Relaxed point defects in AsSbAl2 (I-42d)

Each is one defect in a periodic cell, named by the atoms that it adds and removes. Nearby atoms may have rearranged, and its site needn't be the most stable one. Unless it was free, the lattice is the bulk crystal's, which may come from another functional.

One interstitial H atom (Al24As12HSb12, charge +1), loosely relaxed in r2SCAN+rVV10:
49
Lattice="2.9581 -8.8742 -5.8887 2.9581 8.8742 -5.8887 8.8742 -2.9581 5.8887" pbc="T T T"
As 5.903 -2.97 -8.85
Sb 8.848 0.037 -8.811
Al 4.444 -4.286 -7.365
Al 7.441 -1.738 -7.399
Al 4.41 1.739 -7.448
Sb 6.16 0.21 -6.108
Sb 5.913 -5.909 -5.887
As 8.896 -2.973 -5.875
As 14.762 -2.929 -5.867
As 2.97 2.963 -5.884
H 4.958 -0.302 -4.94
Al 4.262 -7.368 -4.417
Al 7.555 -4.443 -4.425
Al 13.462 -4.424 -4.414
Al 10.197 -1.456 -4.416
Al 7.654 1.587 -4.374
Al 4.291 4.443 -4.424
Al 4.077 -1.638 -4.226
As 2.972 -5.836 -2.981
As 8.875 -5.895 -2.942
Sb 5.954 -2.932 -2.943
Sb 11.837 -2.938 -2.949
As 2.902 0.031 -2.892
As 8.883 0.018 -2.938
Sb 5.91 2.958 -2.942
Al 10.341 -10.489 -1.463
Al 7.4 -7.202 -1.463
Al 4.439 -4.544 -1.464
Al 10.332 -4.546 -1.481
Al 7.391 -1.268 -1.452
Al 4.443 1.327 -1.452
Al 10.367 1.334 -1.465
Al 7.411 4.587 -1.468
Al 1.435 -1.304 -1.425
Sb 8.862 -8.85 -0.003
As 11.819 -5.897 -0.046
As 5.954 -5.838 -0.01
Sb 2.953 -2.926 0.013
Sb 8.872 -2.919 -0.005
As 5.906 0.021 0.025
Sb 8.884 2.958 0.005
Al 10.485 -7.352 1.451
Al 7.248 -4.373 1.489
Al 4.583 -1.455 1.495
Al 10.501 -1.457 1.469
Al 7.239 1.502 1.484
Sb 8.864 -5.884 2.948
Sb 8.867 0.011 2.948
As 5.902 -2.931 2.959

One interstitial H atom (Al24As12HSb12, charge -1), loosely relaxed in r2SCAN+rVV10:
49
Lattice="2.9581 -8.8742 -5.8887 2.9581 8.8742 -5.8887 8.8742 -2.9581 5.8887" pbc="T T T"
As 5.9 -2.965 -8.851
Al 7.378 -1.637 -7.378
Al 4.444 1.657 -7.392
Al 4.427 -4.286 -7.35
Sb 5.937 -5.888 -5.873
As 8.853 -2.973 -5.928
Sb 5.876 -0.012 -5.931
As 2.984 2.908 -5.872
Sb 5.913 5.906 -5.89
As 2.974 -2.966 -5.849
Al 10.219 -1.499 -4.51
Al 7.521 1.487 -4.505
Al 4.288 -7.38 -4.428
Al 7.533 -4.376 -4.358
Al 13.468 -4.414 -4.424
Al 4.325 -1.501 -4.359
Al 4.277 4.421 -4.422
As 8.879 -0.005 -3.15
As 2.986 -5.889 -2.953
Sb 11.823 -2.941 -2.958
Sb 5.916 2.933 -2.957
Sb 5.915 -8.874 -2.946
As 8.872 -5.89 -2.922
As 2.956 -0.033 -2.906
Sb 6.039 -2.818 -2.816
Sb 11.72 2.813 -2.796
Al 10.376 -10.501 -1.499
Al 7.395 -7.227 -1.47
Al 4.488 -4.532 -1.513
Al 1.437 -1.378 -1.493
Al 4.429 1.317 -1.455
Al 7.381 4.607 -1.508
Al 10.384 -4.604 -1.448
Al 7.711 -1.065 -1.255
Al 10.047 1.043 -1.261
H 8.874 -0.012 -0.384
Sb 8.908 -8.864 -0.031
As 5.912 -5.896 -0.023
As 0.012 0.007 -0.013
As 5.901 0.035 0.029
Sb 8.834 3.023 0.01
Sb 8.898 -3.045 0.056
Al 10.469 -7.363 1.523
Al 7.264 -4.516 1.534
Al 4.596 -1.477 1.461
Al 10.538 -1.53 1.478
Al 7.222 1.519 1.484
As 5.927 -2.956 2.924
Sb 8.893 0.003 2.907
